Relaxed structures from a DFT study of these cases:
- an O vacancy near the interface of amorphous SiO2 on amorphous InGaZnO4 (model 2)
- an O vacancy with added H near the interface of amorphous SiO2 on amorphous InGaZnO4 (model 2)

They can include metastable forms and reference structures, such as a clean host or a free molecule. Learned potentials proposed many of the starting structures, and made any amorphous part.

A periodic cell (Ga20HIn20O149Si35Zn20, net moment 1 μB), relaxed in r2SCAN:
245
Lattice="11 0 0 0 11 0 0 0 26.7144" pbc="T T T"
O 6.977 1.46 0.148
In 8.405 5.806 0.1
In 10.975 9.022 0.052
Zn 9.01 1.153 0.225
O 3.516 9.036 0.153
O 7.237 3.965 0.535
Zn 10.714 3.508 0.601
O 6.698 6.916 0.734
O 6.778 9.494 0.893
Zn 5.888 0.189 0.988
O 9.723 10.533 0.975
Ga 2.526 10.505 1.086
Zn 2.642 7.552 1.235
O 9.703 7.787 1.265
Zn 2.338 2.535 1.709
O 3.94 6.226 1.667
O 4.203 0.06 1.769
O 9.531 2.401 1.786
O 1.414 9.169 1.798
O 1.011 4.059 1.992
O 1.588 0.835 2.128
O 9.069 5.317 2.092
In 8.471 9.223 2.252
Zn 10.535 0.714 2.438
Zn 10.681 6.556 2.351
In 7.876 3.433 2.573
In 5.695 6.662 2.575
O 1.466 6.825 2.918
O 3.513 3.308 2.952
In 2.815 5.228 3.157
O 6.584 1.989 3.338
O 7.447 7.639 3.436
Ga 4.538 10.254 3.429
O 8.925 10.816 3.526
O 6.728 5.066 3.62
Ga 1.602 8.577 3.622
O 3.507 8.75 3.679
O 6.338 10.19 3.727
In 0.031 3.6 3.765
Ga 8.466 5.98 3.826
Zn 4.802 2.387 4
Zn 1.895 0.789 4.187
O 0.174 1.638 4.268
Ga 7.342 0.659 4.41
O 9.121 4.064 4.391
O 4.406 6.247 4.405
O 10.035 6.752 4.407
O 3.814 0.619 4.458
O 0.878 10.004 4.597
O 1.516 4.641 5.04
Zn 10.075 0.1 5.144
Zn 6.864 8.673 5.082
Ga 5.717 5.14 5.302
Ga 3.691 7.701 5.439
O 1.769 7.773 5.516
O 8.613 1.335 5.636
O 4.557 3.64 5.575
O 5.014 8.996 5.924
Ga 2.747 3.649 6.083
In 0.229 6.33 6.082
O 6.63 6.722 6.109
O 8.274 9.568 6.075
O 6.149 0.954 6.196
In 4.287 0.025 6.447
O 2.433 1.823 6.396
In 9.012 3.235 6.393
O 7.026 4.219 6.378
Ga 1.058 9.472 6.44
O 10.984 10.979 6.934
O 3.948 6.702 7.046
O 9.533 5.298 7.11
Zn 6.112 2.69 7.208
O 2.667 9.854 7.225
Zn 7.828 0.394 7.264
Ga 7.711 5.778 7.308
Ga 0.885 1.488 7.42
O 10.856 3 7.415
O 10.831 8.316 7.411
Zn 5.562 7.754 7.467
Ga 9.011 8.818 7.542
O 2.757 4.147 7.85
O 7.992 2.284 8.121
O 1.032 6.113 8.172
O 8.167 7.387 8.346
Ga 2.941 5.95 8.361
O 4.362 0.583 8.509
Zn 3.344 2.428 8.567
Zn 10.921 4.54 8.592
O 8.366 10.134 8.748
O 5.254 3.06 8.914
O 5.413 8.789 9.007
O 1.684 1.5 9.119
O 7.179 5.188 9.053
In 3.49 9.665 9.134
Ga 0.617 7.808 9.193
O 2.539 7.724 9.56
Ga 8.532 2.739 9.807
O 4.114 5.716 9.842
Ga 8.67 6.167 9.824
Ga 5.609 4.618 9.883
O 0.509 9.587 9.973
Zn 9.844 10.596 9.958
O 9.9 1.539 10.194
O 9.506 4.39 10.17
O 10.291 7.082 10.234
In 7.054 9.014 10.228
In 5.214 1.228 10.3
Ga 0.638 2.028 10.514
O 1.141 3.791 10.894
O 7.221 2.136 11.017
O 3.47 10.648 10.999
Ga 3.609 7.088 11.128
O 7.843 7.19 11.145
O 4.25 2.846 11.291
O 6.093 10.608 11.349
O 8.765 9.782 11.484
Ga 2.819 3.899 11.707
O 6.151 4.846 11.695
In 1.539 10.12 11.706
O 5.201 7.927 11.797
Zn 10.663 4.675 11.92
O 0.892 1.1 12.068
In 9.653 7.965 12.207
O 3.015 5.691 12.293
O 2.665 8.308 12.283
In 7.697 0.493 12.356
Zn 5.945 3.15 12.408
In 6.541 6.605 12.692
In 4.391 9.723 12.709
O 10.764 6.305 12.859
Zn 1.436 7.094 13.218
O 0.311 9.049 13.323
O 2.608 3.419 13.483
O 6.248 1.769 13.579
O 10.416 3.41 13.659
O 8.142 7.51 13.787
O 2.4 10.589 13.767
O 8.898 0.563 13.928
In 1.041 2.017 13.899
H 8.521 4.952 14.108
In 3.431 5.101 14.333
O 5.526 10.406 14.269
O 5.306 6.221 14.422
Si 1.148 9.877 14.482
Si 5.617 0.916 14.82
Si 9.413 3.997 14.804
O 0.148 0.053 15.021
O 2.168 6.551 15.12
Si 9.515 10.856 15.195
O 4.175 1.521 15.267
Si 8.238 7.96 15.346
O 9.101 9.312 15.397
O 8.39 2.934 15.483
Si 5.357 7.211 15.746
O 4.092 8.22 15.688
O 1.662 2.433 15.764
O 1.526 8.98 15.762
O 6.696 8.072 15.857
O 6.597 1.097 16.11
O 10.183 4.708 16.066
Si 2.566 7.803 16.095
Si 3.187 2.4 16.171
O 3.911 3.97 16.182
O 8.945 6.934 16.345
Si 8.007 1.764 16.54
O 9.154 0.631 16.56
O 5.144 6.185 16.978
Si 9.535 5.697 17.183
Si 4.702 4.711 17.455
O 3.197 1.965 17.714
O 2.542 7.547 17.675
O 5.979 3.865 17.879
O 7.999 2.343 18.048
O 8.344 4.979 18.008
O 10.597 6.248 18.259
O 0.759 0.81 18.428
Si 7.448 3.76 18.568
O 3.674 4.815 18.667
Si 2.029 1.797 18.815
Si 2.611 7.94 19.245
O 1.411 3.218 19.279
O 9.879 9.788 19.284
O 3.028 9.477 19.5
Si 10.863 0.073 19.578
Si 10.9 6.589 19.818
O 1.183 7.56 19.878
O 2.892 1.109 20.005
O 3.701 7.046 20.012
O 7.384 3.79 20.175
Si 3.838 5.453 20.156
O 9.93 1.16 20.361
O 9.728 7.463 20.529
O 0.161 5.172 20.578
Si 9.305 9.022 20.645
O 0.968 10.521 20.64
Si 2.566 10.629 20.556
Si 1.292 4.009 20.691
O 5.306 5.236 20.712
O 2.696 4.751 21.048
O 7.708 9.081 20.979
Si 6.505 4.417 21.387
Si 9.388 0.63 21.805
O 1.02 2.871 21.803
O 7.765 0.572 21.901
O 9.827 10.024 21.865
O 3.185 10.511 22.012
Si 7.236 10.044 22.23
O 5.835 3.234 22.254
O 7.35 5.442 22.267
O 5.645 9.9 22.318
O 10.028 1.567 22.948
Si 4.399 10.62 23.046
Si 0.468 2.282 23.194
O 4.879 1.105 23.439
O 9.625 5.003 23.406
O 8.78 7.417 23.36
Si 8.258 5.882 23.529
Si 5.295 2.641 23.635
O 7.837 9.759 23.717
O 1.376 1.217 24.027
O 3.936 3.375 24.189
O 0.485 3.496 24.243
O 0.939 6.02 24.272
Si 8.856 8.676 24.379
O 3.878 9.912 24.388
Si 10.779 4.908 24.505
O 6.457 2.856 24.755
O 3.215 7.344 24.804
O 10.303 9.164 24.823
O 7.561 5.642 24.935
Si 2.048 6.379 25.393
O 5.576 8.32 25.441
Si 3.993 8.652 25.379
Si 1.198 1.261 25.654
Si 3.45 3.528 25.723
O 8.149 8.201 25.787
O 2.734 4.961 25.921
O 10.233 4.921 26.052
O 10.777 1.826 26.188
O 1.525 10.797 26.246
O 2.374 2.356 26.251
Si 6.364 2.925 26.377
Si 6.726 8.261 26.542
O 1.288 7.156 26.587
O 4.753 3.186 26.67

A periodic cell (Ga20HIn20O149Si35Zn20, charge +1), relaxed in r2SCAN:
245
Lattice="11 0 0 0 11 0 0 0 26.7144" pbc="T T T"
In 0.003 9.014 0.05
In 8.401 5.784 0.088
Zn 9.026 1.144 0.24
O 6.988 1.441 0.169
O 3.537 9.035 0.169
O 7.255 3.94 0.532
Zn 10.733 3.505 0.618
O 6.701 6.895 0.737
O 6.803 9.471 0.899
Zn 5.886 0.15 0.96
O 9.753 10.523 0.974
Ga 2.549 10.498 1.113
Zn 2.674 7.542 1.247
O 9.742 7.782 1.281
Zn 2.37 2.528 1.725
O 3.96 6.21 1.698
O 4.229 0.048 1.802
O 9.559 2.394 1.813
O 1.448 9.157 1.828
O 1.032 4.056 2.025
O 9.079 5.316 2.098
O 1.624 0.829 2.173
In 8.505 9.208 2.238
Zn 10.721 6.538 2.342
Zn 10.582 0.702 2.436
In 7.903 3.437 2.573
In 5.726 6.637 2.588
O 3.516 3.285 3.012
O 1.496 6.808 2.955
In 2.843 5.216 3.193
O 6.62 2.006 3.377
O 7.473 7.629 3.434
Ga 4.573 10.259 3.468
O 8.971 10.811 3.501
Ga 1.653 8.568 3.642
O 6.766 5.055 3.654
O 3.56 8.741 3.709
In 0.066 3.562 3.787
Ga 8.501 5.982 3.83
O 6.377 10.194 3.756
Zn 4.835 2.376 4.041
Zn 1.933 0.807 4.249
O 0.178 1.607 4.302
Ga 7.42 0.649 4.358
O 9.162 4.055 4.408
O 4.449 6.232 4.426
O 10.075 6.731 4.423
O 3.868 0.61 4.513
O 0.932 9.988 4.635
O 1.55 4.608 5.105
Zn 6.884 8.662 5.08
Zn 10.093 0.035 5.155
Ga 5.746 5.124 5.337
Ga 3.751 7.692 5.46
O 1.835 7.75 5.539
O 8.628 1.309 5.641
O 4.588 3.625 5.62
O 5.059 8.995 5.963
O 8.381 9.523 5.971
Ga 2.791 3.595 6.15
In 0.296 6.3 6.074
O 6.675 6.713 6.124
O 6.159 0.968 6.327
O 2.393 1.776 6.337
In 9.032 3.228 6.387
O 7.05 4.203 6.436
In 4.298 0.065 6.536
Ga 1.131 9.452 6.462
O 10.996 10.929 6.973
O 9.582 5.309 7.124
O 4.021 6.648 7.053
Zn 7.847 0.399 7.254
Zn 6.144 2.688 7.328
Ga 7.757 5.775 7.316
O 2.727 9.822 7.275
Ga 0.885 1.472 7.4
O 10.875 2.997 7.41
O 10.909 8.263 7.396
Ga 9.098 8.784 7.436
Zn 5.596 7.748 7.491
O 2.864 4.067 7.928
O 8.09 2.282 8.15
O 1.133 6.069 8.176
O 8.22 7.424 8.324
Ga 3.049 5.897 8.39
O 4.322 0.63 8.626
Zn 10.981 4.528 8.595
O 8.501 10.137 8.626
Zn 3.3 2.434 8.885
O 5.475 8.776 9.042
O 1.553 1.425 9.128
O 5.495 3.013 9.121
O 7.253 5.229 9.084
Ga 0.727 7.757 9.169
In 3.556 9.68 9.201
O 2.639 7.682 9.571
Zn 10.091 10.537 9.666
Ga 8.587 2.822 9.798
Ga 8.742 6.227 9.794
O 0.741 9.579 9.849
O 4.227 5.712 9.876
Ga 5.73 4.62 9.981
O 9.563 4.434 10.134
In 7.209 9.085 10.107
O 10.365 7.106 10.215
O 9.832 1.444 10.322
In 5.229 1.278 10.477
Ga 0.618 1.976 10.572
O 3.654 2.579 10.859
O 1.034 3.756 10.923
O 7.863 7.238 11.11
O 3.603 10.543 11.134
O 6.544 10.848 11.058
Ga 3.643 7.073 11.151
O 7.521 2.461 11.293
O 9.048 9.722 11.293
Ga 2.742 3.863 11.69
In 1.574 10.088 11.694
O 6.093 4.807 11.799
In 8.301 0.586 11.935
O 5.164 7.98 11.92
Zn 10.593 4.617 11.951
O 0.859 1.03 12.118
In 9.687 7.923 12.205
O 2.991 5.64 12.267
O 2.603 8.232 12.312
Zn 7.469 3.795 12.744
In 6.552 6.631 12.654
O 10.744 6.252 12.861
In 4.241 9.619 12.963
Zn 1.453 6.931 13.202
O 0.247 9.075 13.227
O 2.653 3.337 13.457
O 10.362 3.311 13.624
O 8.169 7.425 13.783
O 2.36 10.505 13.83
O 8.696 0.617 13.899
In 1.037 2.014 13.934
O 5.512 10.933 13.852
O 5.961 2.606 14.073
In 3.535 4.996 14.276
O 5.302 6.196 14.381
Si 1.034 9.824 14.45
Si 9.145 3.927 14.555
H 6.6 2.998 14.698
Si 5.485 1.18 14.838
O 0.053 0.044 14.945
O 2.206 6.44 15.077
Si 9.408 10.889 15.114
Si 8.141 8.003 15.303
O 9.036 9.332 15.279
O 3.993 1.459 15.392
O 8.271 2.928 15.547
O 4.001 8.257 15.473
Si 5.28 7.248 15.646
O 6.555 8.214 15.646
O 9.809 4.925 15.699
O 1.365 8.843 15.682
O 1.56 2.527 15.805
Si 2.509 7.753 15.998
O 6.497 1.093 16.114
O 3.853 3.993 16.201
Si 3.073 2.452 16.252
O 9.069 0.611 16.516
O 8.671 7.067 16.483
Si 7.914 1.724 16.589
O 5.074 6.263 16.915
Si 9.373 5.731 17.051
Si 4.656 4.783 17.441
O 2.62 7.581 17.581
O 3.116 2.029 17.786
O 5.942 3.925 17.807
O 8.33 4.897 17.953
O 7.878 2.286 18.095
O 10.534 6.19 18.085
O 0.705 0.828 18.448
Si 7.379 3.751 18.553
O 3.663 4.876 18.678
Si 1.955 1.817 18.879
Si 2.569 7.968 19.159
O 1.335 3.239 19.31
O 9.804 9.825 19.255
O 2.972 9.507 19.433
Si 10.816 0.071 19.592
Si 10.823 6.589 19.648
O 1.098 7.575 19.666
O 3.615 7.093 20.007
O 2.814 1.119 20.062
O 7.279 3.83 20.148
Si 3.778 5.506 20.18
O 9.914 1.162 20.403
O 9.655 7.461 20.374
O 0.091 5.22 20.49
Si 9.248 9.015 20.597
O 0.923 10.475 20.628
Si 2.52 10.607 20.55
Si 1.212 4.061 20.698
O 5.231 5.297 20.782
O 2.618 4.801 21.045
O 7.662 9.068 20.975
Si 6.447 4.45 21.398
Si 9.376 0.599 21.837
O 0.935 2.946 21.835
O 9.794 9.982 21.842
O 7.754 0.551 21.938
O 3.164 10.438 21.991
Si 7.22 10.021 22.248
O 5.805 3.255 22.266
O 7.355 5.439 22.256
O 5.63 9.884 22.345
O 10.036 1.514 22.988
Si 4.367 10.602 23.037
Si 0.45 2.284 23.221
O 4.818 1.107 23.392
O 9.632 4.979 23.42
O 8.803 7.39 23.359
Si 8.263 5.861 23.524
Si 5.269 2.627 23.633
O 7.833 9.72 23.727
O 1.39 1.228 24.043
O 3.928 3.373 24.213
O 0.47 3.476 24.297
O 0.945 6.006 24.297
Si 8.868 8.648 24.38
O 3.863 9.913 24.398
Si 10.78 4.9 24.528
O 6.436 2.801 24.759
O 3.223 7.337 24.824
O 10.31 9.148 24.829
O 7.555 5.615 24.925
Si 2.058 6.371 25.412
O 5.585 8.327 25.445
Si 4 8.653 25.386
Si 1.214 1.259 25.672
Si 3.458 3.526 25.749
O 8.165 8.158 25.792
O 2.742 4.958 25.955
O 10.238 4.923 26.078
O 10.795 1.816 26.223
O 2.386 2.352 26.286
O 1.544 10.796 26.272
Si 6.369 2.9 26.381
Si 6.738 8.24 26.541
O 1.305 7.151 26.612
O 4.764 3.18 26.694

A periodic cell (Ga20HIn20O149Si35Zn20, charge +1), relaxed in r2SCAN:
245
Lattice="11 0 0 0 11 0 0 0 26.7144" pbc="T T T"
In 10.97 9.026 0.039
In 8.395 5.789 0.077
Zn 9 1.157 0.212
O 6.967 1.461 0.167
O 3.52 9.038 0.157
O 7.222 3.962 0.546
Zn 10.716 3.506 0.584
O 6.706 6.907 0.74
Zn 5.861 0.164 0.94
O 6.764 9.48 0.898
O 9.71 10.538 0.969
Ga 2.525 10.5 1.074
Zn 2.643 7.553 1.225
O 9.713 7.802 1.274
Zn 2.343 2.538 1.68
O 3.937 6.225 1.666
O 4.196 0.065 1.773
O 9.542 2.41 1.8
O 1.415 9.171 1.8
O 1.011 4.071 1.985
O 1.579 0.839 2.114
O 9.069 5.324 2.079
In 8.47 9.223 2.238
Zn 10.697 6.547 2.312
Zn 10.53 0.707 2.416
In 7.869 3.436 2.564
In 5.696 6.659 2.564
O 1.465 6.822 2.934
O 3.477 3.29 2.978
In 2.808 5.222 3.143
O 6.58 2.009 3.363
O 7.439 7.649 3.436
Ga 4.53 10.269 3.433
O 8.924 10.811 3.523
O 6.73 5.075 3.622
Ga 1.597 8.582 3.613
In 0.017 3.579 3.731
O 3.503 8.761 3.69
O 6.326 10.196 3.749
Ga 8.468 5.994 3.798
Zn 4.795 2.391 4.01
Zn 1.89 0.775 4.136
O 0.183 1.633 4.278
Ga 7.347 0.656 4.388
O 9.119 4.058 4.37
O 4.403 6.254 4.394
O 10.032 6.765 4.388
O 3.794 0.625 4.469
O 0.875 10.004 4.598
O 1.497 4.631 5.037
Zn 10.079 0.111 5.138
Zn 6.852 8.678 5.085
Ga 5.704 5.147 5.295
Ga 3.692 7.711 5.426
O 1.765 7.786 5.524
O 8.591 1.312 5.636
O 4.539 3.656 5.577
O 4.998 9.011 5.942
In 0.238 6.333 6.032
Ga 2.735 3.656 6.088
O 6.618 6.737 6.107
O 8.254 9.572 6.094
O 6.118 0.977 6.231
In 8.975 3.22 6.354
O 7.006 4.219 6.375
Ga 1.065 9.48 6.439
In 4.263 0.049 6.467
O 2.47 1.829 6.48
O 10.98 10.977 6.934
O 9.524 5.293 7.018
O 3.941 6.697 7.023
Zn 6.092 2.705 7.243
Zn 7.787 0.388 7.267
O 10.844 2.973 7.326
Ga 7.715 5.786 7.271
O 2.653 9.877 7.259
Ga 0.879 1.475 7.443
O 10.839 8.352 7.449
Zn 5.541 7.751 7.466
Ga 9.02 8.849 7.552
O 2.741 4.164 7.853
O 7.977 2.287 8.12
O 1.014 6.121 8.118
Ga 2.924 5.971 8.343
O 8.237 7.372 8.326
Zn 10.9 4.532 8.427
O 4.361 0.585 8.545
Zn 3.305 2.422 8.553
O 8.347 10.136 8.769
O 5.213 3.067 8.954
O 7.118 5.241 9.01
O 5.411 8.764 9.02
O 1.644 1.514 9.16
Ga 0.624 7.834 9.185
In 3.503 9.667 9.156
O 2.52 7.734 9.514
Ga 8.526 2.73 9.806
O 4.116 5.763 9.815
Ga 8.623 6.168 9.785
Ga 5.584 4.645 9.877
O 9.499 4.415 9.992
Zn 9.804 10.637 9.989
O 0.411 9.54 10.111
O 9.914 1.569 10.206
In 5.17 1.264 10.347
O 10.383 6.937 10.25
In 7.019 9.026 10.27
Ga 0.636 2.078 10.585
O 1.206 3.86 10.809
O 7.226 2.132 11.028
O 3.452 10.66 11.005
Ga 3.643 7.076 11.138
O 7.901 7.209 11.137
Zn 10.936 5.237 11.288
O 6.059 10.629 11.336
O 4.262 2.853 11.408
O 8.72 9.806 11.501
O 6.179 4.869 11.656
Ga 2.801 3.87 11.796
O 5.248 7.923 11.81
In 1.526 10.235 11.758
O 0.915 1.235 12.18
In 9.67 8.055 12.231
O 2.666 8.303 12.212
O 3.065 5.682 12.3
In 7.62 0.473 12.432
Zn 6.038 3.194 12.429
In 6.603 6.581 12.71
In 4.361 9.697 12.732
O 10.793 6.335 12.829
Zn 1.466 7.17 13.271
O 0.339 9.053 13.351
O 2.401 3.514 13.548
H 9.572 5.407 13.538
O 6.288 1.814 13.618
O 8.907 4.72 13.808
O 8.179 7.548 13.771
O 2.473 10.486 13.757
O 8.907 0.502 13.94
In 0.616 2.339 14.045
O 5.612 10.423 14.187
In 3.414 5.101 14.37
O 5.317 6.203 14.399
Si 1.185 9.901 14.517
Si 5.642 0.909 14.823
Si 9.582 3.732 14.944
O 0.157 0.037 15.041
O 2.173 6.591 15.117
O 4.196 1.486 15.246
Si 9.535 10.823 15.226
Si 8.274 7.923 15.357
O 8.313 2.917 15.545
O 9.132 9.275 15.452
Si 5.38 7.176 15.739
O 4.131 8.209 15.676
O 1.681 2.313 15.784
O 1.564 9.005 15.797
O 6.73 8.019 15.857
O 6.595 1.022 16.136
Si 2.602 7.825 16.114
Si 3.193 2.339 16.163
O 3.912 3.932 16.164
O 10.231 4.586 16.188
O 8.986 6.83 16.273
O 9.163 0.617 16.578
Si 7.983 1.714 16.592
O 5.144 6.139 16.951
Si 9.533 5.641 17.212
Si 4.695 4.671 17.449
O 3.244 1.94 17.72
O 2.587 7.546 17.684
O 5.964 3.826 17.896
O 8.319 4.949 18.021
O 7.974 2.294 18.095
O 10.562 6.258 18.28
O 0.78 0.79 18.429
Si 7.432 3.726 18.59
O 3.661 4.814 18.651
Si 2.054 1.78 18.805
O 1.426 3.2 19.268
Si 2.627 7.934 19.26
O 9.89 9.777 19.293
O 3.043 9.468 19.52
Si 10.877 0.063 19.581
Si 10.903 6.584 19.833
O 1.192 7.548 19.868
O 2.903 1.101 20.012
O 3.711 7.032 20.025
Si 3.839 5.438 20.147
O 7.389 3.763 20.196
O 9.941 1.153 20.358
O 0.171 5.158 20.574
O 9.746 7.46 20.564
Si 2.572 10.625 20.567
Si 1.302 3.992 20.678
O 5.311 5.21 20.686
Si 9.315 9.018 20.657
O 0.975 10.511 20.65
O 2.704 4.732 21.043
O 7.716 9.075 20.984
Si 6.502 4.407 21.39
Si 9.39 0.63 21.802
O 1.026 2.861 21.798
O 7.767 0.571 21.9
O 9.829 10.025 21.877
O 3.18 10.515 22.029
Si 7.237 10.044 22.227
O 5.83 3.235 22.268
O 7.337 5.448 22.264
O 5.645 9.903 22.315
O 10.025 1.57 22.947
Si 4.403 10.618 23.05
Si 0.466 2.28 23.185
O 9.611 4.994 23.406
O 8.78 7.412 23.367
O 4.882 1.099 23.461
Si 8.247 5.88 23.522
Si 5.289 2.638 23.642
O 7.825 9.756 23.721
O 1.37 1.214 24.028
O 3.929 3.372 24.197
O 0.482 3.492 24.241
O 0.925 6.021 24.277
Si 8.851 8.677 24.375
O 3.888 9.908 24.396
Si 10.771 4.902 24.496
O 6.447 2.855 24.77
O 3.202 7.34 24.816
O 10.297 9.172 24.821
O 7.542 5.638 24.927
Si 2.034 6.374 25.397
O 5.57 8.298 25.447
Si 3.992 8.645 25.378
Si 1.187 1.256 25.648
Si 3.439 3.526 25.725
O 8.152 8.197 25.793
O 2.717 4.955 25.932
O 10.226 4.916 26.048
O 10.768 1.822 26.193
O 1.513 10.792 26.246
O 2.363 2.351 26.259
Si 6.346 2.922 26.386
Si 6.726 8.248 26.539
O 1.276 7.149 26.599
O 4.736 3.183 26.686

A periodic cell (Ga20HIn20O149Si35Zn20, charge +1), relaxed in r2SCAN:
245
Lattice="11 0 0 0 11 0 0 0 26.7144" pbc="T T T"
In 10.975 9.03 0.048
In 8.393 5.763 0.066
Zn 9.005 1.157 0.214
O 6.969 1.441 0.168
O 3.525 9.046 0.155
O 7.236 3.942 0.532
Zn 10.721 3.503 0.589
O 6.723 6.895 0.743
Zn 5.862 0.146 0.948
O 6.775 9.467 0.901
O 9.717 10.544 0.979
Ga 2.528 10.509 1.078
Zn 2.642 7.562 1.226
O 9.724 7.815 1.291
Zn 2.345 2.554 1.681
O 3.941 6.244 1.678
O 4.197 0.067 1.783
O 9.537 2.414 1.799
O 1.42 9.178 1.805
O 1.007 4.08 1.991
O 1.581 0.853 2.114
O 9.063 5.329 2.084
Zn 10.694 6.544 2.321
In 8.477 9.23 2.25
Zn 10.527 0.721 2.424
In 7.87 3.442 2.571
In 5.703 6.671 2.571
O 1.463 6.831 2.937
O 3.485 3.314 2.972
In 2.813 5.242 3.16
O 6.573 2.025 3.373
O 7.439 7.659 3.45
Ga 4.52 10.283 3.451
O 8.915 10.826 3.533
O 6.728 5.085 3.633
Ga 1.58 8.587 3.625
In 0.021 3.599 3.747
O 3.483 8.783 3.716
Ga 8.467 5.999 3.81
O 6.316 10.208 3.759
Zn 4.787 2.412 4.02
Zn 1.878 0.776 4.135
O 0.182 1.65 4.286
Ga 7.338 0.672 4.399
O 9.12 4.066 4.384
O 4.403 6.276 4.406
O 10.031 6.761 4.409
O 3.779 0.647 4.478
O 0.856 10.012 4.607
Zn 10.073 0.133 5.148
O 1.489 4.646 5.057
Zn 6.841 8.691 5.099
Ga 5.701 5.166 5.309
Ga 3.674 7.73 5.439
O 1.74 7.79 5.54
O 8.587 1.336 5.644
O 4.526 3.676 5.591
O 4.989 9.026 5.957
Ga 2.724 3.682 6.117
In 0.21 6.339 6.083
O 6.608 6.753 6.133
O 8.243 9.587 6.108
O 6.109 0.987 6.225
In 8.98 3.243 6.38
O 7.002 4.237 6.387
In 4.249 0.067 6.474
O 2.46 1.857 6.518
Ga 1.044 9.488 6.455
O 10.973 0 6.948
O 3.913 6.714 7.031
O 9.512 5.301 7.073
Zn 6.078 2.717 7.233
Zn 7.778 0.4 7.266
Ga 7.702 5.8 7.304
O 2.64 9.892 7.253
O 10.824 2.998 7.404
Ga 0.864 1.5 7.471
Zn 5.518 7.761 7.48
O 10.825 8.362 7.473
Ga 9.01 8.863 7.566
O 2.706 4.197 7.881
O 7.96 2.293 8.118
O 0.968 6.135 8.183
Ga 2.888 6.01 8.359
O 8.236 7.389 8.352
O 4.339 0.594 8.547
Zn 3.286 2.451 8.572
Zn 10.897 4.537 8.562
O 8.329 10.153 8.778
O 5.195 3.081 8.935
O 7.11 5.268 9.038
O 5.38 8.756 9.047
O 1.619 1.556 9.197
Ga 0.588 7.828 9.245
In 3.478 9.68 9.152
O 2.503 7.752 9.512
Ga 8.472 2.739 9.805
O 4.103 5.781 9.809
Ga 8.643 6.203 9.819
Ga 5.562 4.651 9.866
Zn 9.792 10.647 9.993
O 9.433 4.418 10.058
O 0.418 9.582 10.098
O 9.851 1.578 10.271
In 7.002 9.047 10.272
In 5.109 1.276 10.363
O 10.337 7.027 10.369
Ga 0.593 2.054 10.63
O 7.15 2.158 11.002
O 0.997 3.851 10.992
O 3.462 10.689 11.005
Ga 3.67 7.084 11.118
O 7.867 7.238 11.151
O 6.05 10.649 11.344
O 4.169 2.908 11.353
O 8.7 9.833 11.512
O 6.11 4.885 11.656
In 1.539 10.236 11.748
Ga 2.692 3.896 11.802
O 5.255 7.923 11.84
Zn 10.361 4.649 11.862
O 0.914 1.192 12.205
In 9.667 8.079 12.193
O 2.695 8.337 12.159
O 3.016 5.713 12.309
In 7.628 0.536 12.392
Zn 5.981 3.213 12.415
In 6.618 6.567 12.706
In 4.386 9.715 12.726
O 10.867 6.317 12.947
Zn 1.618 7.144 13.211
O 9.065 4.314 13.277
O 0.344 9.008 13.314
O 6.24 1.821 13.583
O 2.427 3.491 13.571
H 10.496 6.079 13.813
O 8.272 7.407 13.788
O 2.478 10.44 13.767
O 8.957 0.637 13.864
In 0.662 2.279 14.099
O 5.621 10.425 14.201
In 3.454 5.059 14.369
O 5.327 6.17 14.386
Si 1.176 9.852 14.493
Si 9.56 3.697 14.691
Si 5.64 0.918 14.81
O 0.165 0.012 15
O 2.184 6.546 15.101
Si 9.531 10.892 15.141
O 4.191 1.475 15.25
Si 8.261 7.97 15.324
O 9.043 9.365 15.288
O 8.325 2.983 15.489
O 4.109 8.197 15.616
Si 5.367 7.177 15.7
O 10.098 4.827 15.801
O 6.7 8.047 15.756
O 1.522 8.946 15.777
O 1.703 2.326 15.852
O 6.616 1.071 16.099
Si 2.594 7.793 16.089
Si 3.224 2.333 16.198
O 3.944 3.923 16.178
O 8.981 7.04 16.399
O 9.185 0.672 16.504
Si 8.006 1.774 16.533
O 5.154 6.162 16.935
Si 9.541 5.687 17.077
Si 4.717 4.691 17.448
O 3.304 1.913 17.748
O 2.629 7.524 17.658
O 5.995 3.863 17.891
O 8.371 4.937 17.897
O 8.002 2.32 18.05
O 10.644 6.141 18.165
O 0.824 0.754 18.416
Si 7.478 3.758 18.545
O 3.676 4.821 18.644
Si 2.091 1.746 18.81
Si 2.634 7.911 19.235
O 9.907 9.756 19.246
O 1.455 3.167 19.255
O 3.052 9.445 19.496
Si 10.904 0.028 19.557
Si 10.91 6.532 19.727
O 1.179 7.523 19.791
O 2.919 1.069 20.032
O 3.698 7.019 20.037
Si 3.844 5.425 20.149
O 7.446 3.83 20.152
O 9.972 1.119 20.335
O 9.727 7.409 20.427
O 0.181 5.133 20.516
Si 9.321 8.974 20.593
O 0.989 10.467 20.634
Si 2.586 10.584 20.564
Si 1.309 3.969 20.657
O 5.319 5.198 20.68
O 7.725 9.032 20.946
O 2.71 4.706 21.035
Si 6.539 4.422 21.364
Si 9.417 0.58 21.771
O 1.019 2.849 21.784
O 9.841 9.967 21.827
O 7.793 0.53 21.858
O 3.191 10.448 22.026
O 7.357 5.475 22.24
Si 7.258 10.007 22.193
O 5.896 3.238 22.251
O 5.665 9.879 22.293
O 10.047 1.514 22.925
Si 4.427 10.602 23.029
Si 0.471 2.257 23.172
O 4.892 1.102 23.382
O 9.618 4.973 23.396
O 8.829 7.399 23.365
Si 8.267 5.877 23.51
Si 5.319 2.63 23.611
O 7.844 9.73 23.69
O 1.385 1.206 24.024
O 3.96 3.364 24.176
O 0.478 3.472 24.226
O 0.931 6.006 24.274
Si 8.87 8.669 24.369
O 3.938 9.927 24.404
Si 10.777 4.886 24.489
O 6.463 2.818 24.758
O 3.194 7.363 24.803
O 10.305 9.183 24.828
O 7.549 5.633 24.909
Si 2.043 6.377 25.388
Si 4.002 8.653 25.378
O 5.574 8.276 25.458
Si 1.198 1.261 25.645
Si 3.459 3.526 25.702
O 8.161 8.189 25.783
O 2.749 4.962 25.906
O 10.229 4.902 26.04
O 10.778 1.822 26.194
O 2.373 2.362 26.246
O 1.524 10.798 26.247
Si 6.357 2.901 26.374
Si 6.739 8.236 26.54
O 1.284 7.144 26.596
O 4.751 3.178 26.668
